Relaxed structures: P4/mbm Ta3B2(100) on P3121 Te(10-10)

4 cells of Ta3B2(100) on 3 of Te(10-10), with [010] along [0001]; the film is strained by +2.1% and −3.5% in the plane and +0.2% along its normal. The learned potential PET-MAD placed the film on the substrate, for up to three pairs of terminations. DFT then relaxed up to 6 Å on each side of the interface, with the rest of the substrate held and the rest of the film rigid, and the same atoms of each slab alone.

The interface (32 B, 48 Ta and 54 Te atoms), relaxed in r2SCAN+rVV10:
134
Lattice="0 5.9503 0 -13.3997 0 0 0 0 48" pbc="T T F"
Te -10.651 5.838 6.763
Te -6.184 5.838 6.763
Te -1.718 5.838 6.763
Te -12.331 1.902 7.675
Te -7.864 1.902 7.675
Te -3.398 1.902 7.675
Te -10.583 3.876 8.787
Te -6.116 3.876 8.787
Te -1.65 3.876 8.787
Te -12.827 5.936 10.683
Te -8.36 5.936 10.683
Te -3.894 5.936 10.683
Te -10.118 1.983 11.697
Te -5.651 1.983 11.697
Te -1.185 1.983 11.697
Te -12.807 3.967 12.723
Te -8.341 3.967 12.723
Te -3.874 3.967 12.723
Te -10.574 0 14.539
Te -6.107 0 14.539
Te -1.641 0 14.539
Te -12.351 1.983 15.565
Te -7.885 1.983 15.565
Te -3.418 1.983 15.565
Te -10.574 3.967 16.591
Te -6.107 3.967 16.591
Te -1.641 3.967 16.591
Te -12.807 0 18.407
Te -8.341 0 18.407
Te -3.874 0 18.407
Te -10.118 1.983 19.433
Te -5.651 1.983 19.433
Te -1.185 1.983 19.433
Te -12.807 3.967 20.459
Te -8.341 3.967 20.459
Te -3.874 3.967 20.459
Te -10.574 0 22.275
Te -6.107 0 22.275
Te -1.641 0 22.275
Te -12.351 1.983 23.301
Te -7.885 1.983 23.301
Te -3.418 1.983 23.301
Te -10.507 3.903 24.222
Te -6.237 4.032 24.322
Te -1.748 4.048 24.369
Te -12.895 5.644 25.838
Te -4.545 5.732 27.091
Te -9.591 1.719 27.415
Te -12.947 1.97 27.432
Te -6.265 2.023 27.436
Te -2.886 2.046 27.434
Te -11.238 4.713 28.795
Te -7.734 4.701 28.781
Te -1.385 4.703 28.788
Ta -11.242 1.543 29.624
Ta -7.935 1.511 29.646
Ta -1.234 1.514 29.667
Ta -4.568 1.571 29.667
B -7.889 3.598 30.748
B -4.569 3.608 30.749
B -11.265 3.601 30.755
B -1.23 3.616 30.765
Ta -9.567 5.444 30.977
Ta -6.158 5.443 31
Ta -2.964 5.45 31.002
Ta -12.955 5.459 30.966
Ta -12.948 2.389 31.877
Ta -9.579 2.391 31.882
Ta -6.222 2.393 31.889
Ta -2.904 2.4 31.889
B -11.26 0.711 32.235
B -7.897 0.712 32.233
B -1.232 0.718 32.234
B -4.561 0.718 32.288
Ta -11.266 4.365 32.953
Ta -7.898 4.364 32.953
Ta -4.562 4.366 32.989
Ta -1.222 4.373 32.956
B -11.262 2.019 33.608
B -7.911 2.021 33.611
B -4.564 2.021 33.632
B -1.212 2.025 33.609
Ta -12.941 0.315 34.05
Ta -9.583 0.312 34.048
Ta -6.234 0.314 34.071
Ta -2.89 0.316 34.072
Ta -12.939 3.289 34.955
Ta -9.586 3.288 34.954
Ta -6.237 3.285 34.96
Ta -2.888 3.286 34.959
B -11.262 4.995 35.383
B -7.912 4.995 35.383
B -4.562 4.995 35.383
B -1.212 4.995 35.383
Ta -11.262 1.371 36.051
Ta -7.912 1.371 36.051
Ta -4.562 1.371 36.051
Ta -1.212 1.371 36.051
B -11.262 3.693 36.7
B -7.912 3.693 36.7
B -4.562 3.693 36.7
B -1.213 3.693 36.7
Ta -12.938 5.416 37.149
Ta -9.588 5.416 37.149
Ta -6.238 5.416 37.149
Ta -2.888 5.416 37.149
Ta -12.938 2.412 38.028
Ta -9.588 2.412 38.028
Ta -6.238 2.412 38.028
Ta -2.888 2.412 38.028
B -11.264 0.716 38.506
B -7.914 0.716 38.506
B -4.564 0.716 38.506
B -1.214 0.716 38.506
Ta -11.262 4.336 39.089
Ta -7.912 4.336 39.089
Ta -4.562 4.336 39.089
Ta -1.213 4.336 39.089
B -11.264 2.044 39.779
B -7.914 2.044 39.779
B -4.564 2.044 39.779
B -1.214 2.044 39.779
Ta -12.939 0.334 40.291
Ta -9.589 0.334 40.291
Ta -6.239 0.334 40.291
Ta -2.889 0.334 40.291
Ta -12.94 3.33 41.084
Ta -9.59 3.33 41.084
Ta -6.24 3.33 41.084
Ta -2.891 3.33 41.084
B -11.265 4.892 41.274
B -7.915 4.892 41.274
B -4.565 4.892 41.274
B -1.215 4.892 41.274

The strained slab of P4/mbm Ta3B2(100) alone (32 B and 48 Ta atoms), relaxed in r2SCAN+rVV10:
80
Lattice="0 5.9503 0 -13.3997 0 0 0 0 25.6" pbc="T T F"
Ta -11.26 1.512 7.095
Ta -7.91 1.512 7.095
Ta -4.563 1.511 7.096
Ta -1.209 1.511 7.096
B -11.26 3.621 7.936
B -7.911 3.621 7.936
B -4.561 3.621 7.936
B -1.211 3.621 7.936
Ta -12.936 5.376 8.134
Ta -9.586 5.376 8.134
Ta -6.236 5.376 8.134
Ta -2.886 5.377 8.134
Ta -12.936 2.398 9.093
Ta -9.586 2.398 9.093
Ta -6.236 2.398 9.093
Ta -2.886 2.398 9.093
B -11.261 0.694 9.423
B -7.911 0.694 9.423
B -4.561 0.694 9.423
B -1.211 0.694 9.423
Ta -11.261 4.363 10.168
Ta -7.911 4.363 10.168
Ta -4.561 4.363 10.168
Ta -1.211 4.363 10.168
B -11.261 2.005 10.852
B -7.911 2.005 10.852
B -4.561 2.005 10.852
B -1.211 2.005 10.852
Ta -12.936 0.298 11.258
Ta -9.586 0.298 11.258
Ta -6.236 0.298 11.258
Ta -2.886 0.298 11.258
Ta -12.936 3.271 12.164
Ta -9.586 3.271 12.165
Ta -6.236 3.271 12.164
Ta -2.886 3.271 12.164
B -11.26 4.978 12.589
B -7.911 4.978 12.589
B -4.561 4.978 12.589
B -1.211 4.978 12.589
Ta -11.261 1.353 13.257
Ta -7.911 1.353 13.257
Ta -4.561 1.353 13.257
Ta -1.211 1.353 13.257
B -11.261 3.676 13.906
B -7.911 3.676 13.906
B -4.561 3.676 13.906
B -1.211 3.676 13.906
Ta -12.936 5.399 14.356
Ta -9.586 5.399 14.356
Ta -6.236 5.399 14.356
Ta -2.886 5.399 14.356
Ta -12.936 2.394 15.235
Ta -9.586 2.394 15.235
Ta -6.236 2.394 15.235
Ta -2.886 2.394 15.235
B -11.262 0.698 15.712
B -7.912 0.698 15.712
B -4.562 0.698 15.712
B -1.212 0.698 15.712
Ta -11.261 4.319 16.296
Ta -7.911 4.319 16.296
Ta -4.561 4.319 16.296
Ta -1.211 4.319 16.296
B -11.262 2.027 16.986
B -7.913 2.027 16.986
B -4.563 2.027 16.986
B -1.213 2.027 16.986
Ta -12.937 0.317 17.497
Ta -9.587 0.317 17.497
Ta -6.237 0.317 17.497
Ta -2.887 0.317 17.497
Ta -12.939 3.312 18.291
Ta -9.589 3.312 18.291
Ta -6.239 3.312 18.291
Ta -2.889 3.312 18.291
B -11.263 4.875 18.48
B -7.913 4.875 18.48
B -4.563 4.875 18.48
B -1.213 4.875 18.48

The interface (32 B, 48 Ta and 54 Te atoms), relaxed in r2SCAN+rVV10:
134
Lattice="0 5.9503 0 -13.3997 0 0 0 0 48" pbc="T T F"
Te -10.651 5.838 6.824
Te -6.184 5.838 6.824
Te -1.718 5.838 6.824
Te -12.331 1.902 7.737
Te -7.864 1.902 7.737
Te -3.398 1.902 7.737
Te -10.583 3.876 8.849
Te -6.116 3.876 8.849
Te -1.65 3.876 8.849
Te -12.827 5.936 10.745
Te -8.36 5.936 10.745
Te -3.894 5.936 10.745
Te -10.118 1.983 11.758
Te -5.651 1.983 11.758
Te -1.185 1.983 11.758
Te -12.807 3.967 12.784
Te -8.341 3.967 12.784
Te -3.874 3.967 12.784
Te -10.574 0 14.6
Te -6.107 0 14.6
Te -1.641 0 14.6
Te -12.351 1.983 15.626
Te -7.885 1.983 15.626
Te -3.418 1.983 15.626
Te -10.574 3.967 16.652
Te -6.107 3.967 16.652
Te -1.641 3.967 16.652
Te -12.807 0 18.468
Te -8.341 0 18.468
Te -3.874 0 18.468
Te -10.118 1.983 19.494
Te -5.651 1.983 19.494
Te -1.185 1.983 19.494
Te -12.807 3.967 20.52
Te -8.341 3.967 20.52
Te -3.874 3.967 20.52
Te -10.574 0 22.336
Te -6.107 0 22.336
Te -1.641 0 22.336
Te -12.351 1.983 23.362
Te -7.885 1.983 23.362
Te -3.418 1.983 23.362
Te -10.525 3.922 24.303
Te -6.125 4.021 24.39
Te -1.8 4.056 24.442
Te -7.876 0.548 26.04
Te -13.039 5.726 26.134
Te -12.581 2.129 27.518
Te -8.873 2.688 27.626
Te -5.261 2.936 27.777
Te -2.696 0.825 28.067
Te -10.587 5.511 28.629
Te -7.019 5.54 28.696
Te -0.636 4.653 29.017
Ta -0.639 1.964 29.948
Ta -10.679 2.09 29.879
Ta -7.284 2.186 29.943
Ta -4.001 2.173 30.059
B -12.38 3.47 30.602
B -2.271 3.522 30.61
B -9.006 3.491 30.651
B -5.654 3.587 30.712
Ta -8.959 5.877 30.828
Ta -12.313 5.854 30.859
Ta -2.328 5.895 30.894
Ta -5.593 5.931 30.973
B -12.363 2.163 31.745
B -9.001 2.163 31.74
B -5.642 2.216 31.797
B -2.268 2.197 31.767
Ta -10.678 3.959 32.158
Ta -7.329 3.995 32.198
Ta -3.939 4.026 32.214
Ta -0.619 3.953 32.186
Ta -10.662 0.96 32.981
Ta -7.323 0.976 33
Ta -3.959 0.992 33.028
Ta -0.609 0.957 33.009
B -12.345 5.233 33.441
B -9.001 5.24 33.441
B -5.635 5.265 33.466
B -2.279 5.252 33.452
Ta -12.338 2.894 34.138
Ta -9.005 2.899 34.138
Ta -5.649 2.914 34.144
Ta -2.277 2.904 34.147
B -12.336 0.571 34.761
B -8.999 0.573 34.76
B -5.641 0.585 34.78
B -2.284 0.577 34.776
Ta -10.665 4.824 35.224
Ta -7.315 4.824 35.224
Ta -3.965 4.824 35.224
Ta -0.615 4.824 35.224
Ta -10.665 1.849 36.121
Ta -7.315 1.849 36.121
Ta -3.965 1.849 36.121
Ta -0.615 1.849 36.121
B -12.34 3.555 36.56
B -8.99 3.555 36.56
B -5.64 3.555 36.56
B -2.29 3.555 36.56
Ta -12.34 5.873 37.199
Ta -8.99 5.873 37.199
Ta -5.64 5.873 37.199
Ta -2.29 5.873 37.199
B -12.34 2.253 37.88
B -8.99 2.253 37.88
B -5.64 2.253 37.88
B -2.29 2.253 37.88
Ta -10.665 3.95 38.331
Ta -7.315 3.95 38.331
Ta -3.965 3.95 38.331
Ta -0.615 3.95 38.331
Ta -10.665 0.987 39.156
Ta -7.315 0.987 39.156
Ta -3.965 0.987 39.156
Ta -0.615 0.987 39.156
B -12.343 5.166 39.569
B -8.993 5.166 39.569
B -5.643 5.166 39.569
B -2.293 5.166 39.569
Ta -12.341 2.892 40.462
Ta -8.991 2.892 40.462
Ta -5.641 2.892 40.462
Ta -2.291 2.892 40.462
B -12.341 0.532 40.762
B -8.992 0.532 40.762
B -5.641 0.532 40.762
B -2.292 0.532 40.762
Ta -10.667 5.015 41.237
Ta -7.317 5.015 41.237
Ta -3.967 5.015 41.237
Ta -0.618 5.015 41.237

The strained slab of P4/mbm Ta3B2(100) alone (32 B and 48 Ta atoms), relaxed in r2SCAN+rVV10:
80
Lattice="0 5.9503 0 -13.3997 0 0 0 0 25.6" pbc="T T F"
Ta -10.67 2.014 7.222
Ta -7.32 2.014 7.222
Ta -3.97 2.013 7.222
Ta -0.621 2.013 7.222
B -12.345 3.452 7.702
B -8.995 3.452 7.702
B -5.645 3.452 7.702
B -2.296 3.452 7.702
Ta -12.345 5.846 7.999
Ta -8.995 5.846 7.999
Ta -5.645 5.846 7.999
Ta -2.295 5.846 7.999
B -12.345 2.159 8.903
B -8.995 2.159 8.903
B -5.645 2.159 8.903
B -2.295 2.159 8.903
Ta -10.67 3.991 9.295
Ta -7.32 3.991 9.295
Ta -3.97 3.991 9.295
Ta -0.62 3.991 9.295
Ta -10.67 0.962 10.139
Ta -7.32 0.962 10.139
Ta -3.97 0.962 10.139
Ta -0.62 0.962 10.139
B -12.345 5.246 10.572
B -8.995 5.246 10.572
B -5.645 5.246 10.572
B -2.295 5.246 10.572
Ta -12.345 2.903 11.257
Ta -8.995 2.903 11.257
Ta -5.645 2.903 11.257
Ta -2.295 2.903 11.257
B -12.345 0.578 11.9
B -8.995 0.578 11.9
B -5.645 0.578 11.9
B -2.295 0.578 11.9
Ta -10.67 4.822 12.351
Ta -7.32 4.822 12.351
Ta -3.97 4.822 12.351
Ta -0.62 4.822 12.351
Ta -10.67 1.847 13.247
Ta -7.32 1.847 13.247
Ta -3.97 1.847 13.247
Ta -0.62 1.847 13.247
B -12.345 3.553 13.687
B -8.995 3.553 13.687
B -5.645 3.553 13.687
B -2.295 3.553 13.687
Ta -12.345 5.871 14.325
Ta -8.995 5.871 14.325
Ta -5.646 5.871 14.325
Ta -2.296 5.871 14.325
B -12.346 2.251 15.006
B -8.996 2.251 15.006
B -5.646 2.251 15.006
B -2.296 2.251 15.006
Ta -10.67 3.948 15.457
Ta -7.32 3.948 15.457
Ta -3.97 3.948 15.457
Ta -0.62 3.948 15.457
Ta -10.67 0.985 16.283
Ta -7.32 0.985 16.283
Ta -3.97 0.985 16.283
Ta -0.62 0.985 16.283
B -12.348 5.163 16.696
B -8.998 5.163 16.696
B -5.648 5.163 16.696
B -2.298 5.163 16.696
Ta -12.346 2.889 17.589
Ta -8.996 2.889 17.589
Ta -5.647 2.889 17.589
Ta -2.297 2.889 17.589
B -12.347 0.529 17.888
B -8.997 0.529 17.888
B -5.647 0.529 17.888
B -2.297 0.529 17.888
Ta -10.673 5.013 18.363
Ta -7.323 5.013 18.363
Ta -3.973 5.013 18.363
Ta -0.623 5.013 18.363

The interface (32 B, 48 Ta and 54 Te atoms), relaxed in r2SCAN+rVV10:
134
Lattice="0 5.9503 0 -13.3997 0 0 0 0 48" pbc="T T F"
Te -10.651 5.838 6.755
Te -6.184 5.838 6.755
Te -1.718 5.838 6.755
Te -12.331 1.902 7.667
Te -7.864 1.902 7.667
Te -3.398 1.902 7.667
Te -10.583 3.876 8.779
Te -6.116 3.876 8.779
Te -1.65 3.876 8.779
Te -12.827 5.936 10.675
Te -8.36 5.936 10.675
Te -3.894 5.936 10.675
Te -10.118 1.983 11.689
Te -5.651 1.983 11.689
Te -1.185 1.983 11.689
Te -12.807 3.967 12.715
Te -8.341 3.967 12.715
Te -3.874 3.967 12.715
Te -10.574 0 14.531
Te -6.107 0 14.531
Te -1.641 0 14.531
Te -12.351 1.983 15.557
Te -7.885 1.983 15.557
Te -3.418 1.983 15.557
Te -10.574 3.967 16.583
Te -6.107 3.967 16.583
Te -1.641 3.967 16.583
Te -12.807 0 18.399
Te -8.341 0 18.399
Te -3.874 0 18.399
Te -10.118 1.983 19.425
Te -5.651 1.983 19.425
Te -1.185 1.983 19.425
Te -12.807 3.967 20.451
Te -8.341 3.967 20.451
Te -3.874 3.967 20.451
Te -10.574 0 22.267
Te -6.107 0 22.267
Te -1.641 0 22.267
Te -12.351 1.983 23.293
Te -7.885 1.983 23.293
Te -3.418 1.983 23.293
Te -1.608 3.956 24.313
Te -10.314 4.086 24.402
Te -6.077 3.983 24.472
Te -12.496 0.477 25.846
Te -8.047 5.347 26.039
Te -3.909 5.701 26.029
Te -1.095 1.891 27.137
Te -5.22 1.759 27.565
Te -9.131 1.931 27.863
Te -12.169 4.696 28.616
Te -6.036 4.595 28.676
Te -2.368 4.659 28.657
B -5.709 0.869 29.737
B -12.359 0.842 29.821
B -9.065 0.837 29.84
B -2.327 0.838 29.82
Ta -0.589 2.516 29.913
Ta -3.972 2.568 30.009
Ta -10.763 2.534 30.069
Ta -7.416 2.555 30.069
Ta -4.004 5.401 30.921
Ta -0.612 5.396 30.903
Ta -10.694 5.407 30.968
Ta -7.431 5.426 30.957
B -9.036 3.732 31.402
B -12.382 3.7 31.471
B -5.682 3.721 31.464
B -2.332 3.693 31.455
Ta -5.684 1.425 31.989
Ta -2.319 1.418 32.028
Ta -12.387 1.406 32.058
Ta -9.049 1.438 32.052
B -12.377 5.034 32.688
B -2.331 5.042 32.655
B -9.041 5.055 32.693
B -5.694 5.056 32.66
Ta -10.71 3.34 33.149
Ta -7.36 3.348 33.142
Ta -4.008 3.349 33.14
Ta -0.659 3.345 33.132
Ta -0.657 0.348 34.019
Ta -10.708 0.352 34.04
Ta -7.361 0.359 34.031
Ta -4.015 0.354 34.014
B -12.385 2.067 34.47
B -9.032 2.064 34.471
B -5.683 2.064 34.45
B -2.338 2.062 34.458
Ta -12.384 4.403 35.132
Ta -9.034 4.403 35.132
Ta -5.684 4.403 35.132
Ta -2.334 4.403 35.132
B -12.384 0.777 35.8
B -9.034 0.777 35.8
B -5.684 0.777 35.8
B -2.334 0.777 35.8
Ta -10.71 2.486 36.216
Ta -7.36 2.486 36.216
Ta -4.01 2.486 36.216
Ta -0.66 2.486 36.216
Ta -10.71 5.461 37.121
Ta -7.36 5.461 37.121
Ta -4.01 5.461 37.121
Ta -0.66 5.461 37.121
B -12.385 3.76 37.538
B -9.036 3.76 37.538
B -5.686 3.76 37.538
B -2.336 3.76 37.538
Ta -12.385 1.414 38.211
Ta -9.035 1.414 38.211
Ta -5.685 1.414 38.211
Ta -2.335 1.414 38.211
B -12.386 5.073 38.925
B -9.036 5.073 38.925
B -5.686 5.073 38.925
B -2.336 5.073 38.925
Ta -10.71 3.378 39.297
Ta -7.36 3.378 39.297
Ta -4.01 3.378 39.297
Ta -0.66 3.378 39.297
Ta -10.711 0.387 40.202
Ta -7.361 0.387 40.202
Ta -4.011 0.387 40.202
Ta -0.661 0.387 40.202
B -12.386 2.146 40.42
B -9.036 2.146 40.42
B -5.686 2.146 40.42
B -2.336 2.146 40.42
Ta -12.385 4.267 41.266
Ta -9.035 4.267 41.266
Ta -5.685 4.267 41.266
Ta -2.336 4.267 41.266

The strained slab of P4/mbm Ta3B2(100) alone (32 B and 48 Ta atoms), relaxed in r2SCAN+rVV10:
80
Lattice="0 5.9503 0 -13.3997 0 0 0 0 25.6" pbc="T T F"
B -12.367 0.859 7.081
B -9.017 0.859 7.081
B -5.667 0.859 7.08
B -2.317 0.859 7.08
Ta -10.692 2.413 7.317
Ta -7.342 2.413 7.317
Ta -3.992 2.413 7.317
Ta -0.642 2.413 7.317
Ta -10.692 5.415 8.089
Ta -7.342 5.415 8.089
Ta -3.992 5.415 8.089
Ta -0.642 5.415 8.089
B -12.367 3.706 8.588
B -9.017 3.706 8.588
B -5.667 3.706 8.588
B -2.317 3.706 8.588
Ta -12.367 1.407 9.291
Ta -9.017 1.407 9.291
Ta -5.667 1.407 9.291
Ta -2.317 1.407 9.291
B -12.367 5.029 9.852
B -9.017 5.029 9.852
B -5.667 5.029 9.852
B -2.317 5.029 9.852
Ta -10.692 3.349 10.347
Ta -7.342 3.349 10.347
Ta -3.992 3.349 10.347
Ta -0.642 3.349 10.347
Ta -10.692 0.328 11.243
Ta -7.342 0.328 11.243
Ta -3.992 0.328 11.243
Ta -0.642 0.328 11.243
B -12.367 2.057 11.681
B -9.017 2.057 11.681
B -5.667 2.057 11.681
B -2.317 2.057 11.681
Ta -12.367 4.388 12.347
Ta -9.017 4.388 12.347
Ta -5.667 4.388 12.347
Ta -2.317 4.388 12.347
B -12.366 0.762 13.014
B -9.016 0.762 13.014
B -5.667 0.762 13.014
B -2.317 0.762 13.014
Ta -10.692 2.471 13.43
Ta -7.342 2.471 13.43
Ta -3.992 2.471 13.43
Ta -0.642 2.471 13.43
Ta -10.692 5.446 14.336
Ta -7.343 5.446 14.336
Ta -3.993 5.446 14.336
Ta -0.643 5.446 14.336
B -12.368 3.745 14.752
B -9.018 3.745 14.752
B -5.668 3.745 14.752
B -2.318 3.745 14.752
Ta -12.367 1.399 15.426
Ta -9.017 1.399 15.426
Ta -5.667 1.399 15.426
Ta -2.317 1.399 15.426
B -12.368 5.058 16.14
B -9.018 5.058 16.14
B -5.668 5.058 16.14
B -2.318 5.058 16.14
Ta -10.693 3.363 16.511
Ta -7.343 3.363 16.511
Ta -3.993 3.363 16.511
Ta -0.643 3.363 16.511
Ta -10.694 0.372 17.417
Ta -7.344 0.372 17.417
Ta -3.994 0.372 17.417
Ta -0.644 0.372 17.417
B -12.369 2.131 17.634
B -9.019 2.131 17.634
B -5.669 2.131 17.634
B -2.319 2.131 17.634
Ta -12.368 4.252 18.48
Ta -9.018 4.252 18.48
Ta -5.668 4.252 18.48
Ta -2.318 4.252 18.48
